Relaxed structures: SrPdAu4

In SrPdAu4, a fraction x of the Sr atoms was replaced by Ca. Every composition used one cell of 12 atoms with 2 of these sites, and the atoms and the lattice relaxed.

SrPdAu4 (Amm2), relaxed in PBEsol (our DFT code):
{"group": "Amm2", "cell": {"a": 4.515, "b": 5.545, "c": 9.646}, "sites": [["Au", "2a", 0, 0, 0.3337], ["Au", "2b", 0.5, 0, 0.5012], ["Au", "4e", 0.5, 0.2483, 0.7492], ["Pd", "2a", 0, 0, 0.6664], ["Sr", "2a", 0, 0, 0.0002]]}

SrPdAu4 (Amm2), relaxed in BEEF-vdW (VASP):
{"group": "Amm2", "cell": {"a": 4.672, "b": 5.699, "c": 9.927}, "sites": [["Au", "2a", 0, 0, 0.3338], ["Au", "2b", 0.5, 0, 0.5012], ["Au", "4e", 0.5, 0.2483, 0.7492], ["Pd", "2a", 0, 0, 0.6664], ["Sr", "2a", 0, 0, 0.0003]]}

SrPdAu4 (Amm2), relaxed in r2SCAN (our DFT code):
{"group": "Amm2", "cell": {"a": 4.554, "b": 5.596, "c": 9.745}, "sites": [["Au", "2a", 0, 0, 0.3338], ["Au", "2b", 0.5, 0, 0.5012], ["Au", "4e", 0.5, 0.2482, 0.7492], ["Pd", "2a", 0, 0, 0.6664], ["Sr", "2a", 0, 0, 0.0003]]}

SrPdAu4 (Amm2), relaxed in HSE06 (our DFT code):
{"group": "Amm2", "cell": {"a": 4.582, "b": 5.603, "c": 9.757}, "sites": [["Au", "2a", 0, 0, 0.3337], ["Au", "2b", 0.5, 0, 0.5011], ["Au", "4e", 0.5, 0.2485, 0.7493], ["Pd", "2a", 0, 0, 0.6664], ["Sr", "2a", 0, 0, 0.0003]]}

SrCaPd2Au8 (Imm2), relaxed in BEEF-vdW (VASP):
{"group": "Imm2", "cell": {"a": 5.651, "b": 9.379, "c": 9.822}, "sites": [["Au", "2a", 0, 0, 0.6765], ["Au", "2b", 0, 0.5, 0.6581], ["Au", "4d", 0, 0.2441, 0.4988], ["Au", "8e", 0.2483, 0.2497, 0.2505], ["Ca", "2a", 0, 0, 0.0013], ["Pd", "2a", 0, 0, 0.324], ["Pd", "2b", 0, 0.5, 0.3413], ["Sr", "2b", 0, 0.5, 0.9991]]}

SrCaPd2Au8 (Imm2), relaxed in r2SCAN (our DFT code):
{"group": "Imm2", "cell": {"a": 5.548, "b": 9.144, "c": 9.643}, "sites": [["Au", "2a", 0, 0, 0.6766], ["Au", "2b", 0, 0.5, 0.6577], ["Au", "4d", 0, 0.244, 0.4988], ["Au", "8e", 0.2483, 0.2497, 0.2505], ["Ca", "2a", 0, 0, 0.0013], ["Pd", "2a", 0, 0, 0.3242], ["Pd", "2b", 0, 0.5, 0.3414], ["Sr", "2b", 0, 0.5, 0.9991]]}

SrCaPd2Au8 (Imm2), relaxed in HSE06 (our DFT code):
{"group": "Imm2", "cell": {"a": 5.559, "b": 9.19, "c": 9.664}, "sites": [["Au", "2a", 0, 0, 0.6751], ["Au", "2b", 0, 0.5, 0.659], ["Au", "4d", 0, 0.2452, 0.499], ["Au", "8e", 0.2485, 0.2497, 0.2505], ["Ca", "2a", 0, 0, 0.001], ["Pd", "2a", 0, 0, 0.3252], ["Pd", "2b", 0, 0.5, 0.3405], ["Sr", "2b", 0, 0.5, 0.9991]]}

CaPdAu4 (Amm2), relaxed in PBEsol (our DFT code):
{"group": "Amm2", "cell": {"a": 4.542, "b": 5.459, "c": 9.481}, "sites": [["Au", "2a", 0, 0, 0.3336], ["Au", "2b", 0.5, 0, 0.501], ["Au", "4e", 0.5, 0.2485, 0.7494], ["Ca", "2a", 0, 0, 0.0002], ["Pd", "2a", 0, 0, 0.6665]]}

CaPdAu4 (Amm2), relaxed in BEEF-vdW (VASP):
{"group": "Amm2", "cell": {"a": 4.701, "b": 5.603, "c": 9.73}, "sites": [["Au", "2a", 0, 0, 0.3335], ["Au", "2b", 0.5, 0, 0.5009], ["Au", "4e", 0.5, 0.2485, 0.7494], ["Ca", "2a", 0, 0, 0.0002], ["Pd", "2a", 0, 0, 0.6666]]}
